Relaxed structures from a DFT study of interstitial H in amorphous Ga2O3

They can include metastable forms and reference structures, such as a clean host or a free molecule. Learned potentials proposed many of the starting structures, and made any amorphous part.

A periodic cell (Ga72HO108, charge -1), relaxed in r2SCAN:
181
Lattice="12.9577 0 0 0 12.9577 0 0 0 12.9577" pbc="T T T"
O 1.557 5.253 0.236
O 11.724 12.421 0.155
O 7.913 7.079 0.291
O 10.289 8.982 0.274
Ga 8.1 11.815 0.367
O 2.246 2.835 0.609
O 10.458 3.095 0.615
O 4.891 10.935 0.587
Ga 0.564 12.115 0.596
O 9.153 0.498 0.721
Ga 3.883 2.03 0.672
O 2.798 8.165 0.711
Ga 6.141 3.747 0.848
O 7.912 3.297 0.855
O 5.662 8.261 0.899
Ga 9.321 4.556 1.002
O 12.882 7.771 1.004
O 11.645 5.214 1.24
Ga 1.314 8.816 1.569
O 0.806 10.523 1.574
O 6.153 5.412 1.66
O 9.354 11.201 1.758
Ga 10.637 12.84 1.753
O 5.343 2.276 1.872
Ga 1.906 4.296 1.872
O 6.96 12.263 1.867
Ga 11.647 3.316 2.028
Ga 4.23 8.351 1.956
Ga 7.918 6.88 2.121
Ga 10.225 9.56 2.11
O 1.104 12.944 2.138
O 11.69 1.424 2.338
Ga 12.511 6.459 2.319
Ga 5.452 11.274 2.318
O 9.103 5.457 2.524
O 0.47 3.277 2.566
O 8.864 8.36 2.714
O 1.271 5.888 2.754
O 3.438 4.153 2.864
O 11.751 11.735 2.891
Ga 0.618 1.483 3.093
O 4.056 6.943 3.119
O 4.501 9.827 3.059
O 4.629 12.755 3.089
Ga 5.778 1.25 3.293
Ga 5.534 5.864 3.339
O 2.002 8.631 3.344
Ga 0.577 11.376 3.274
Ga 8.197 12.227 3.291
O 9.778 0.174 3.518
O 10.676 3.411 3.657
O 7.014 6.907 3.72
H 11.236 11.781 3.707
Ga 2.308 6.832 3.873
O 12.165 7.236 3.881
O 2.325 1.551 3.994
Ga 11.59 8.966 3.982
O 7.34 0.846 4.127
O 7.233 10.888 4.072
O 2.245 11.439 4.095
Ga 10.913 1.523 4.206
Ga 3.245 0 4.301
Ga 3.404 3.075 4.3
Ga 9.504 4.678 4.347
Ga 3.097 9.828 4.287
Ga 8.79 7.814 4.503
O 7.932 3.728 4.629
O 12.657 0.881 4.675
O 12.88 10.216 4.657
O 4.901 2.026 4.783
O 5.246 4.909 4.861
O 9.999 9.286 5.021
O 9.739 6.347 5.077
Ga 8.216 1.983 5.297
O 2.616 6.753 5.636
Ga 7.639 10.224 5.671
O 9.937 1.706 5.804
O 2.838 3.904 5.818
Ga 6.536 4.07 5.902
O 7.798 8.342 5.94
O 4.097 12.678 5.91
O 3.661 9.685 5.989
Ga 3.941 5.501 6.134
O 12.681 2.974 6.345
Ga 5.461 1.067 6.439
Ga 0.343 1.153 6.439
Ga 0.399 10.553 6.428
O 10.191 4.394 6.536
O 6.887 2.317 6.564
Ga 10.938 6.208 6.606
O 11.594 8.005 6.624
Ga 4.801 11.142 6.746
O 1.132 12.21 6.707
Ga 10.408 9.52 6.839
O 6.142 9.935 6.781
O 8.896 10.975 6.766
O 4.768 7.108 6.86
Ga 6.288 8.07 6.918
O 12.759 5.788 7.011
O 1.284 9.027 6.97
O 6.425 12.505 6.974
Ga 3.1 8.189 7.117
Ga 10.958 2.684 7.243
O 7.282 5.133 7.196
O 2.02 1.558 7.254
O 11.687 10.845 7.271
O 4.789 4.285 7.364
Ga 3.229 3.026 7.473
Ga 0.281 7.532 7.51
O 11.866 0.902 7.645
Ga 0.382 4.159 7.601
Ga 7.95 12.076 7.911
Ga 2.471 12.816 7.88
O 4.497 1.626 7.962
Ga 8.98 4.742 8.058
O 2.089 7.023 8.282
O 3.81 11.558 8.253
Ga 11.233 12.309 8.321
O 9.432 2.883 8.424
O 2.074 4.239 8.366
O 10.164 6.189 8.424
O 9.832 8.979 8.502
Ga 6.077 4.755 8.693
O 6.884 7.949 8.688
O 9.472 12.886 8.728
O 12.132 3.422 8.85
O 4.136 8.794 8.808
O 12.504 7.915 9.218
Ga 8.206 9.102 9.32
O 7.514 10.848 9.359
O 7.208 0.743 9.537
O 7.817 4.981 9.546
Ga 2.676 5.717 9.483
Ga 5.459 1.565 9.594
O 4.749 5.913 9.619
Ga 10.654 7.555 9.6
Ga 3.622 10.35 9.628
O 1.726 12.682 9.577
Ga 9.122 1.61 9.669
Ga 5.321 7.692 9.683
O 1.808 9.956 9.812
O 5.579 3.379 9.91
O 11.891 11.777 10.048
Ga 0.938 8.375 10.331
Ga 12.396 2.532 10.407
Ga 0.688 11.289 10.45
O 4.286 0.551 10.587
Ga 7.592 12.181 10.631
O 10.914 1.387 10.718
O 9.083 8.199 10.701
O 2.886 4.409 10.857
O 2.051 7.03 10.903
Ga 2.4 0.611 11.128
O 1.188 2.052 11.054
O 4.675 10.675 11.088
O 8.512 2.556 11.217
Ga 8.124 4.42 11.213
Ga 4.74 4.481 11.297
O 11.504 6.92 11.442
O 5.928 8.072 11.353
Ga 10.925 12.596 11.445
O 9.196 11.988 11.539
O 12.618 3.978 11.627
O 0.056 9.455 11.602
Ga 1.567 3.706 12.005
O 6.569 4.995 12.008
O 1.368 12.127 11.957
Ga 4.8 12.301 12.136
O 6.657 12.584 12.132
O 9.578 5.104 12.178
Ga 11.475 5.254 12.253
Ga 8.664 8.569 12.441
O 4.344 5.99 12.495
Ga 11.863 8.393 12.52
Ga 5.694 9.617 12.453
O 4.918 3.118 12.56
Ga 2.644 6.6 12.601
O 7.547 10.048 12.601
Ga 6.059 6.699 12.79
O 3.459 0.412 12.91
Ga 9.03 2.083 12.922

A periodic cell (Ga72HO108, charge -1), relaxed in HSE06:
181
Lattice="12.9577 0 0 0 12.9577 0 0 0 12.9577" pbc="T T T"
O 1.57 5.258 0.239
O 11.716 12.428 0.162
O 7.905 7.094 0.302
O 10.282 8.977 0.283
Ga 8.098 11.812 0.365
O 4.863 10.939 0.542
O 2.257 2.847 0.602
O 10.447 3.097 0.632
Ga 0.548 12.114 0.608
O 9.139 0.502 0.734
Ga 3.886 2.037 0.652
O 2.79 8.158 0.712
O 7.902 3.304 0.847
Ga 6.134 3.757 0.846
O 5.648 8.273 0.874
Ga 9.31 4.552 1.003
O 12.878 7.779 1.012
O 11.65 5.214 1.245
Ga 1.313 8.816 1.569
O 0.809 10.523 1.58
O 6.141 5.412 1.658
O 9.358 11.207 1.75
Ga 10.629 12.841 1.76
O 5.334 2.283 1.857
Ga 1.902 4.296 1.873
Ga 4.228 8.352 1.942
O 6.953 12.221 1.861
Ga 11.644 3.317 2.034
Ga 7.929 6.894 2.127
Ga 10.218 9.569 2.114
O 1.092 12.943 2.144
O 11.681 1.427 2.345
Ga 12.515 6.461 2.319
Ga 5.404 11.296 2.261
O 0.469 3.265 2.548
O 9.103 5.462 2.516
O 8.879 8.355 2.736
O 1.266 5.884 2.763
O 3.419 4.152 2.88
O 11.756 11.747 2.902
O 4.491 9.842 3.026
Ga 0.61 1.481 3.096
O 4.065 6.95 3.109
O 4.614 12.772 3.053
Ga 5.762 1.262 3.281
Ga 5.542 5.871 3.338
O 2.013 8.627 3.337
Ga 0.579 11.373 3.277
Ga 8.19 12.232 3.284
O 9.776 0.168 3.521
O 10.678 3.417 3.658
O 7.018 6.906 3.711
H 11.236 11.795 3.71
Ga 2.324 6.827 3.861
O 12.151 7.244 3.868
O 2.316 1.543 3.998
Ga 11.592 8.973 3.983
O 7.342 0.875 4.076
O 7.275 10.903 4.103
O 2.251 11.44 4.091
Ga 10.911 1.522 4.204
Ga 3.251 0.002 4.29
Ga 3.388 3.065 4.303
Ga 9.505 4.688 4.325
Ga 3.104 9.831 4.271
Ga 8.81 7.811 4.521
O 7.944 3.741 4.627
O 12.653 0.9 4.679
O 12.887 10.215 4.662
O 4.883 2.012 4.769
O 5.261 4.915 4.861
O 10.017 9.268 5.046
O 9.744 6.334 5.091
Ga 8.214 1.99 5.266
O 2.636 6.742 5.62
Ga 7.659 10.226 5.686
O 9.928 1.717 5.79
O 2.853 3.896 5.824
Ga 6.55 4.077 5.897
O 7.784 8.345 5.928
O 4.141 12.663 5.871
O 3.663 9.674 5.971
Ga 3.955 5.496 6.131
Ga 5.467 1.058 6.432
Ga 0.338 1.153 6.442
O 12.684 2.969 6.367
Ga 0.397 10.541 6.435
O 6.881 2.315 6.521
O 10.2 4.39 6.564
Ga 10.944 6.191 6.629
O 11.599 7.984 6.653
Ga 4.791 11.136 6.735
O 1.121 12.201 6.712
O 4.775 7.114 6.85
O 6.142 9.949 6.774
O 8.908 10.958 6.795
Ga 6.282 8.09 6.917
Ga 10.424 9.504 6.859
O 12.762 5.778 7.035
O 1.284 9.018 6.979
O 6.44 12.514 6.994
Ga 3.101 8.175 7.1
Ga 10.956 2.678 7.245
O 7.29 5.107 7.211
O 2.025 1.541 7.255
O 11.694 10.833 7.289
O 4.789 4.294 7.368
Ga 3.234 3.022 7.472
Ga 0.288 7.52 7.527
O 11.854 0.889 7.632
Ga 0.381 4.149 7.623
O 4.513 1.639 7.947
Ga 7.959 12.068 7.918
Ga 2.436 12.803 7.899
Ga 8.987 4.728 8.071
O 3.782 11.55 8.23
O 2.101 7.004 8.266
Ga 11.23 12.303 8.328
O 9.441 2.872 8.432
O 2.078 4.224 8.372
O 10.166 6.178 8.444
O 9.835 8.96 8.512
Ga 6.078 4.75 8.694
O 6.88 7.97 8.684
O 9.472 12.884 8.743
O 4.129 8.789 8.8
O 12.141 3.403 8.864
O 12.511 7.899 9.235
Ga 8.212 9.101 9.324
O 7.534 10.851 9.37
Ga 2.683 5.714 9.475
O 7.212 0.755 9.556
Ga 5.46 1.568 9.585
O 7.819 4.961 9.552
O 4.754 5.917 9.614
Ga 10.657 7.546 9.606
Ga 3.613 10.343 9.611
O 1.719 12.676 9.596
Ga 9.126 1.609 9.679
Ga 5.32 7.694 9.674
O 1.805 9.957 9.837
O 5.57 3.381 9.908
O 11.891 11.78 10.057
Ga 0.932 8.378 10.348
Ga 12.396 2.535 10.427
Ga 0.683 11.287 10.472
O 4.279 0.554 10.565
Ga 7.599 12.189 10.632
O 10.922 1.384 10.728
O 9.086 8.207 10.707
O 2.884 4.426 10.861
O 2.051 7.035 10.898
Ga 2.392 0.617 11.136
O 1.19 2.061 11.06
O 4.679 10.677 11.055
O 8.529 2.559 11.228
Ga 8.124 4.416 11.221
Ga 4.741 4.489 11.293
O 5.926 8.075 11.341
O 11.496 6.918 11.457
O 9.194 12.007 11.549
Ga 10.925 12.599 11.45
O 12.617 3.981 11.639
O 0.041 9.451 11.608
Ga 1.57 3.716 12.007
O 6.572 5.004 12.007
O 1.349 12.141 11.97
Ga 4.796 12.304 12.094
O 6.65 12.573 12.124
O 9.577 5.099 12.188
Ga 11.472 5.254 12.266
Ga 8.662 8.573 12.442
Ga 5.695 9.624 12.429
O 4.35 6 12.48
Ga 11.854 8.389 12.53
O 4.92 3.132 12.555
Ga 2.649 6.6 12.589
O 7.545 10.05 12.594
Ga 6.059 6.708 12.782
O 3.466 0.426 12.879
Ga 9.024 2.084 12.935

A periodic cell (Ga72HO108, charge -1), relaxed in r2SCAN:
181
Lattice="12.9577 0 0 0 12.9577 0 0 0 12.9577" pbc="T T T"
O 3.523 0.627 0.016
Ga 9.103 2.084 0.059
O 11.751 12.428 0.114
O 8.043 7.188 0.247
O 1.596 5.274 0.317
O 10.394 9.135 0.327
Ga 7.993 11.93 0.411
O 1.999 2.79 0.541
O 4.915 10.989 0.582
Ga 0.576 12.063 0.645
O 0.16 7.747 0.672
O 2.94 8.164 0.658
O 9.153 0.471 0.803
O 10.609 2.984 0.758
O 8.076 3.444 0.78
Ga 3.778 2.3 0.905
Ga 6.267 3.782 0.877
Ga 9.663 4.653 0.937
O 11.442 5.527 0.89
O 5.755 8.297 0.898
Ga 1.44 8.77 1.494
O 1.015 10.5 1.545
O 6.285 5.492 1.616
Ga 10.65 12.478 1.657
O 5.534 2.281 1.861
Ga 1.611 4.192 1.918
O 9.196 11.21 1.87
O 6.867 12.333 1.943
Ga 12.382 6.612 2.002
Ga 4.307 8.168 1.977
Ga 8.059 7.019 2.075
Ga 10.418 9.534 2.22
O 0.671 12.849 2.301
Ga 11.379 2.789 2.408
O 9.182 5.58 2.415
Ga 5.399 11.191 2.354
O 11.568 11.022 2.546
O 0.269 2.908 2.595
O 3.261 3.564 2.579
O 8.927 8.55 2.742
O 10.999 0.98 2.811
O 11.624 8.106 2.848
O 0.822 5.743 2.893
O 4.439 9.736 3.011
O 4.603 12.72 3.025
Ga 6.002 1.05 3.097
O 4.163 6.827 3.134
Ga 5.718 5.966 3.325
O 1.9 8.467 3.285
Ga 0.389 11.155 3.261
Ga 8.188 12.033 3.328
Ga 0.749 1.346 3.387
O 7.23 6.942 3.733
O 10.782 3.74 3.764
O 7.722 0.887 3.864
O 7.01 10.875 4.097
O 2.181 11.327 4.05
O 2.392 1.382 4.201
Ga 3.61 2.889 4.227
Ga 9.476 4.88 4.177
Ga 2.986 9.664 4.159
Ga 3.302 12.752 4.308
Ga 1.161 6.947 4.4
Ga 8.848 7.986 4.538
O 9.785 12.064 4.473
Ga 10.929 0.581 4.627
O 7.997 3.835 4.583
H 10.14 11.151 4.588
O 5.103 1.843 4.656
O 5.313 4.823 4.713
Ga 12.062 8.396 4.7
O 12.762 0.545 4.834
O 12.896 10.158 4.783
O 10.25 9.331 4.938
O 9.861 6.473 5.061
Ga 8.338 2.086 5.156
O 2.561 6.696 5.62
O 2.973 3.801 5.67
O 10.005 1.648 5.772
Ga 7.399 10.537 5.825
Ga 6.581 4.075 5.877
Ga 3.97 5.488 5.906
O 7.798 8.571 5.908
O 3.541 9.537 5.887
O 4.254 12.53 5.859
Ga 5.636 0.96 6.336
O 12.822 2.911 6.281
O 7.001 2.312 6.434
Ga 0.48 1.112 6.549
Ga 0.474 10.582 6.515
O 10.227 4.385 6.596
O 11.61 7.998 6.59
Ga 10.926 6.147 6.681
O 4.811 7.086 6.718
Ga 4.493 10.915 6.69
O 6.833 12.516 6.652
Ga 10.341 9.635 6.81
Ga 6.321 8.089 6.874
O 5.995 9.958 6.89
O 8.888 10.923 6.852
O 1.251 12.198 6.855
O 12.786 5.776 7
O 1.285 9.007 7.017
Ga 3.099 8.049 7.051
Ga 11.043 2.703 7.194
O 4.876 4.279 7.247
O 7.331 5.137 7.184
O 11.71 10.877 7.271
O 2.129 1.564 7.364
Ga 3.377 3.019 7.389
Ga 0.499 4.136 7.528
O 11.917 0.895 7.621
Ga 0.318 7.504 7.56
O 4.658 1.567 7.85
Ga 8.055 12.203 7.972
Ga 9.005 4.693 8.082
Ga 2.546 12.85 8.061
O 2.204 4.261 8.253
O 2.093 7.022 8.319
O 3.846 11.544 8.285
O 9.521 2.845 8.423
O 9.842 8.96 8.444
Ga 11.33 12.316 8.372
O 10.175 6.199 8.465
O 6.932 7.957 8.645
O 12.218 3.418 8.747
Ga 6.091 4.729 8.665
O 4.169 8.756 8.795
O 9.592 12.911 8.785
O 12.531 7.977 9.19
Ga 8.216 9.164 9.282
O 7.218 0.68 9.444
O 7.551 10.905 9.355
O 7.825 4.837 9.54
Ga 2.731 5.711 9.471
Ga 5.485 1.541 9.557
O 4.793 5.918 9.558
Ga 10.657 7.633 9.585
Ga 9.268 1.621 9.717
Ga 5.388 7.69 9.678
Ga 3.716 10.313 9.662
O 1.772 12.721 9.705
O 1.898 9.984 9.832
O 5.525 3.363 9.898
O 11.98 11.812 10.071
Ga 12.48 2.583 10.337
Ga 1.003 8.406 10.289
Ga 0.773 11.293 10.55
O 4.301 0.578 10.592
O 11.021 1.44 10.707
O 9.118 8.389 10.709
Ga 7.593 12.206 10.66
O 2.907 4.458 10.861
O 2.027 7.019 10.914
O 1.231 2.127 10.976
O 4.745 10.739 11.103
Ga 8.141 4.313 11.231
Ga 2.438 0.715 11.251
O 8.543 2.434 11.264
Ga 4.773 4.516 11.322
O 11.425 7.104 11.326
O 6.01 8.127 11.33
O 12.688 4.13 11.436
Ga 10.96 12.638 11.402
O 0.083 9.576 11.501
O 9.222 12.092 11.532
Ga 1.559 3.777 11.984
O 9.688 4.948 12.012
O 6.619 5.019 11.968
Ga 11.511 5.394 11.987
O 1.434 12.189 12.053
O 6.666 12.698 12.147
Ga 4.801 12.409 12.206
O 4.413 6.092 12.402
Ga 11.907 8.521 12.445
Ga 8.738 8.737 12.46
Ga 5.704 9.651 12.459
Ga 2.683 6.597 12.603
O 7.56 10.169 12.623
O 4.84 3.307 12.722
Ga 6.156 6.731 12.784

A periodic cell (Ga72HO108, charge -1), relaxed in HSE06:
181
Lattice="12.9577 0 0 0 12.9577 0 0 0 12.9577" pbc="T T T"
Ga 9.091 2.086 0.07
O 11.737 12.431 0.127
O 1.609 5.274 0.318
O 8.033 7.212 0.259
O 10.392 9.127 0.331
Ga 7.982 11.933 0.418
O 2.015 2.8 0.535
O 4.883 10.994 0.528
O 0.147 7.749 0.685
O 2.927 8.151 0.661
Ga 0.554 12.052 0.657
O 9.133 0.476 0.815
O 10.591 2.984 0.774
O 8.065 3.452 0.768
Ga 3.787 2.298 0.886
Ga 6.261 3.791 0.884
Ga 9.66 4.652 0.941
O 11.438 5.531 0.894
O 5.738 8.312 0.871
Ga 1.436 8.761 1.497
O 1.003 10.489 1.547
O 6.27 5.494 1.617
Ga 10.634 12.479 1.667
O 5.53 2.274 1.847
Ga 1.619 4.188 1.916
O 9.189 11.218 1.871
O 6.843 12.3 1.943
Ga 12.381 6.606 2.012
Ga 4.307 8.177 1.96
Ga 8.078 7.041 2.081
Ga 10.428 9.529 2.221
Ga 5.337 11.215 2.288
O 0.666 12.832 2.311
Ga 11.387 2.79 2.409
O 9.171 5.584 2.408
O 11.563 11.018 2.544
O 0.276 2.889 2.579
O 3.254 3.554 2.586
O 11.001 0.984 2.812
O 8.945 8.557 2.761
O 0.822 5.734 2.891
O 11.624 8.097 2.859
O 4.425 9.755 2.978
O 4.577 12.733 2.999
Ga 5.987 1.048 3.091
O 4.187 6.858 3.136
Ga 5.73 5.984 3.326
O 1.901 8.465 3.283
Ga 0.388 11.14 3.264
Ga 8.172 12.019 3.33
Ga 0.744 1.334 3.386
O 10.808 3.786 3.735
O 7.24 6.958 3.723
O 7.709 0.883 3.843
Ga 2.993 9.658 4.148
O 7.034 10.873 4.133
O 2.184 11.318 4.05
O 2.383 1.367 4.201
Ga 3.594 2.868 4.224
Ga 9.485 4.892 4.167
Ga 3.3 12.745 4.305
Ga 1.169 6.936 4.4
O 9.789 12.069 4.463
Ga 10.927 0.581 4.626
O 5.089 1.827 4.643
O 8.018 3.839 4.581
Ga 8.851 7.993 4.556
H 10.135 11.161 4.599
O 5.34 4.846 4.722
Ga 12.063 8.389 4.711
O 12.756 0.562 4.838
O 12.894 10.155 4.789
O 10.254 9.326 4.963
Ga 8.333 2.082 5.131
O 9.858 6.472 5.071
O 2.575 6.679 5.613
O 10.003 1.664 5.747
O 2.997 3.79 5.669
Ga 7.409 10.547 5.849
O 4.275 12.516 5.836
Ga 6.602 4.082 5.87
Ga 3.989 5.481 5.91
O 7.79 8.576 5.915
O 3.545 9.526 5.874
Ga 5.64 0.955 6.328
O 12.824 2.911 6.301
O 6.995 2.312 6.396
Ga 0.466 10.572 6.521
Ga 0.475 1.115 6.554
O 10.238 4.386 6.613
O 11.617 7.989 6.598
Ga 10.931 6.143 6.691
O 4.818 7.094 6.713
Ga 4.482 10.908 6.679
O 6.846 12.529 6.668
Ga 10.346 9.634 6.824
Ga 6.313 8.111 6.88
O 5.991 9.973 6.896
O 8.897 10.929 6.871
O 1.23 12.192 6.86
O 12.787 5.772 7.017
Ga 3.102 8.034 7.036
O 1.289 9.004 7.024
Ga 11.045 2.703 7.194
O 7.34 5.109 7.2
O 4.874 4.288 7.252
O 11.712 10.869 7.293
O 2.132 1.548 7.363
Ga 3.38 3.014 7.386
Ga 0.497 4.135 7.545
O 11.904 0.887 7.607
Ga 0.324 7.499 7.564
O 4.671 1.581 7.836
Ga 8.06 12.21 7.987
Ga 9.013 4.685 8.092
Ga 2.511 12.835 8.072
O 2.206 4.247 8.256
O 2.104 7.006 8.305
O 3.81 11.529 8.264
O 9.533 2.84 8.427
O 9.841 8.946 8.447
Ga 11.33 12.316 8.381
O 10.177 6.195 8.471
O 6.929 7.974 8.647
Ga 6.095 4.719 8.667
O 12.228 3.404 8.758
O 4.166 8.747 8.793
O 9.596 12.916 8.803
O 12.539 7.966 9.195
Ga 8.222 9.166 9.287
O 7.214 0.679 9.45
O 7.576 10.911 9.367
Ga 5.486 1.54 9.545
O 7.831 4.818 9.546
Ga 2.742 5.707 9.461
O 4.801 5.917 9.554
Ga 10.662 7.628 9.584
Ga 3.71 10.304 9.646
Ga 9.296 1.629 9.729
Ga 5.389 7.688 9.674
O 1.765 12.713 9.723
O 5.523 3.36 9.897
O 1.899 9.982 9.864
O 11.982 11.816 10.08
Ga 0.997 8.406 10.3
Ga 12.487 2.589 10.352
O 4.294 0.578 10.569
Ga 0.769 11.289 10.57
O 11.037 1.438 10.715
O 9.126 8.402 10.713
Ga 7.607 12.217 10.662
O 2.91 4.47 10.862
O 2.028 7.023 10.908
O 1.236 2.135 10.981
O 4.757 10.74 11.066
Ga 8.142 4.314 11.241
Ga 2.429 0.717 11.257
O 8.562 2.437 11.268
Ga 4.779 4.521 11.32
O 11.426 7.098 11.326
O 6.01 8.126 11.321
O 12.687 4.132 11.45
Ga 10.964 12.64 11.409
O 0.068 9.567 11.502
O 9.225 12.113 11.542
Ga 1.565 3.785 11.984
O 6.621 5.031 11.964
O 9.686 4.95 12.024
Ga 11.507 5.393 11.996
O 1.408 12.201 12.067
O 6.664 12.693 12.142
Ga 4.801 12.414 12.158
O 4.417 6.098 12.392
Ga 11.9 8.51 12.448
Ga 5.707 9.657 12.429
Ga 8.735 8.747 12.458
Ga 2.687 6.593 12.591
O 7.559 10.177 12.617
O 4.846 3.321 12.722
Ga 6.155 6.738 12.782
O 3.531 0.636 12.941
